Relaxed surfaces of Ca3Al2Sb4 (C2/c)

Miller indices refer to the conventional cell with roughly a = 13.8 Å, b = 10.9 Å, c = 7.2 Å, beta = 90.5°. A slab's termination, or an adsorbate's site, needn't be the most stable one. Unless it was free, the lattice is the bulk crystal's, which may come from another functional.

A (001) slab (16 Al, 24 Ca and 32 Sb atoms), relaxed in r2SCAN with the first 34 atoms held:
72
Lattice="8.8391 0 0 4.2687 17.1551 0 0 0 29.1667" pbc="T T F"
Al 3.806 1.265 12.193
Al 5.94 9.843 12.193
Sb 7.489 4.596 12.389
Sb 9.624 13.174 12.389
Ca 9.067 1.905 12.747
Sb 4.185 7.846 12.672
Ca 11.202 10.483 12.747
Sb 6.319 16.423 12.672
Ca 10.177 6.228 12.883
Ca 12.311 14.806 12.883
Sb 6.22 0.288 12.958
Sb 8.355 8.865 12.958
Sb 2.916 3.537 13.241
Sb 5.05 12.115 13.241
Al 6.599 6.868 13.437
Al 8.734 15.446 13.437
Ca 5.841 3.153 14.583
Ca 7.975 11.73 14.583
Al 2.052 3.314 15.73
Al 4.187 11.891 15.73
Sb 6.174 6.084 15.926
Sb 8.308 14.661 15.926
Sb 8.529 2.093 16.209
Sb 10.664 10.67 16.209
Ca 3.944 8.265 16.284
Ca 6.078 16.842 16.284
Ca 8.407 8.298 16.42
Ca 10.541 16.876 16.42
Sb 1.687 5.893 16.495
Sb 3.821 14.47 16.495
Sb 4.042 1.902 16.777
Sb 6.176 10.479 16.777
Al 8.164 4.672 16.974
Al 10.298 13.249 16.974
Ca 6.192 3.389 7.694
Sb 6.322 6.246 8.49
Sb 8.419 14.855 8.514
Sb 8.534 2.133 9.277
Al 1.941 3.433 9.359
Sb 10.696 10.684 9.399
Ca 6.23 16.809 9.388
Sb 1.808 6.012 9.504
Ca 4.127 8.451 9.455
Sb 4.15 2.064 9.553
Sb 6.385 10.661 9.622
Al 4.107 11.912 9.566
Sb 3.896 14.52 9.595
Ca 8.453 8.402 9.658
Ca 10.512 16.751 9.749
Al 10.165 13.369 9.757
Al 8.153 4.907 9.872
Ca 6.842 13.557 10.912
Ca 4.643 5.023 11.003
Ca 4.311 4.698 18.236
Ca 6.475 13.347 18.177
Al 5.739 9.886 19.301
Al 3.709 1.451 19.401
Ca 11.209 10.443 19.414
Ca 9.089 1.924 19.53
Sb 7.236 4.449 19.546
Sb 4.061 7.759 19.636
Sb 9.468 13.079 19.615
Al 8.734 15.613 19.64
Sb 6.246 16.35 19.601
Ca 12.225 14.776 19.734
Sb 6.224 0.297 19.761
Ca 10.027 5.977 19.751
Al 6.532 6.917 19.765
Sb 8.302 8.857 19.91
Sb 2.709 3.48 20.66
Sb 4.857 12.012 20.664
Ca 7.66 11.449 21.473

A (100) slab (8 Al, 12 Ca and 16 Sb atoms), relaxed in r2SCAN:
36
Lattice="7.0774 0 0 0 10.8871 0 0 0 28.94" pbc="T T F"
Ca 1.71 6.538 7.892
Sb 3.772 1.779 8.981
Sb 0.312 9.052 8.984
Ca 0.032 1.339 9.352
Sb 0.452 4.389 9.504
Ca 3.696 9.586 9.477
Sb 4.11 6.478 9.554
Al 3.046 4.085 10.216
Al 6.591 6.769 10.344
Al 4.233 1.354 11.594
Al 0.768 9.504 11.647
Sb 6.753 0.943 12.396
Sb 3.236 9.908 12.492
Ca 0.145 4.059 12.689
Ca 3.62 6.801 12.745
Sb 3.561 3.64 12.887
Sb 0.025 7.239 12.949
Ca 1.987 1.178 14.456
Ca 5.564 9.709 14.485
Sb 0.448 3.648 15.991
Sb 3.989 7.247 16.053
Ca 3.93 4.086 16.195
Ca 0.328 6.828 16.251
Sb 4.315 0.979 16.448
Sb 0.797 9.944 16.544
Al 6.783 1.383 17.293
Al 3.317 9.533 17.346
Al 0.96 4.119 18.596
Al 4.504 6.802 18.724
Sb 3.441 4.409 19.386
Sb 0.021 6.498 19.436
Ca 3.855 1.301 19.463
Ca 0.441 9.548 19.589
Sb 0.161 1.835 19.956
Sb 3.778 9.108 19.959
Ca 5.841 4.349 21.048

A (20-1) slab (12 Al, 18 Ca and 24 Sb atoms), relaxed in r2SCAN with the first 27 atoms held:
54
Lattice="10.8871 0 0 -5.4435 9.7591 0 0 0 30.278" pbc="T T F"
Sb 4.453 1.158 12.042
Al 6.79 2.398 12.258
Ca 1.361 1.131 12.588
Ca 6.804 6.147 12.642
Sb 3.604 6.331 12.558
Ca 1.113 8.519 12.615
Sb 9.048 0.947 12.673
Al 1.347 4.881 12.973
Sb -0.991 6.121 13.189
Sb 6.435 3.638 14.565
Al 4.097 4.878 14.781
Ca 4.33 1.24 15.139
Ca -1.361 3.612 15.112
Sb -3.604 8.812 15.081
Sb 1.84 3.428 15.197
Ca 4.083 8.628 15.166
Al -1.347 7.361 15.497
Sb 0.991 8.602 15.713
Sb 4.453 6.119 17.089
Al -4.097 7.359 17.305
Sb 9.048 1.533 17.605
Ca 1.361 6.092 17.636
Ca 1.361 1.349 17.69
Ca 6.557 3.721 17.663
Sb -1.84 5.908 17.721
Al 6.79 0.083 18.02
Sb 4.453 1.323 18.236
Sb 3.604 1.645 7.7
Ca 1.102 3.427 7.651
Sb 9.869 1.172 7.901
Ca 6.721 1.267 8.327
Al 1.429 0.405 8.578
Sb 0.924 8.107 9.26
Al -1.266 9.557 9.808
Sb 7.257 3.924 10.024
Ca -1.211 6.052 10.164
Ca 3.997 8.608 10.235
Sb -3.656 8.275 10.256
Al 9.488 2.379 10.378
Ca 4.057 3.706 10.417
Sb 0.925 3.678 10.602
Sb -4.539 8.611 19.684
Al 9.431 0.059 19.946
Sb 1.767 3.77 19.901
Sb 1.758 8.238 20.138
Ca -1.451 8.638 20.104
Ca -1.391 3.576 20.157
Ca 4.227 6.159 20.286
Al 4.198 2.659 20.544
Sb 6.434 4.103 20.838
Al 1.406 1.431 21.325
Ca 6.758 1.192 21.986
Sb 9.838 1.27 22.278
Sb 3.681 0.912 22.529
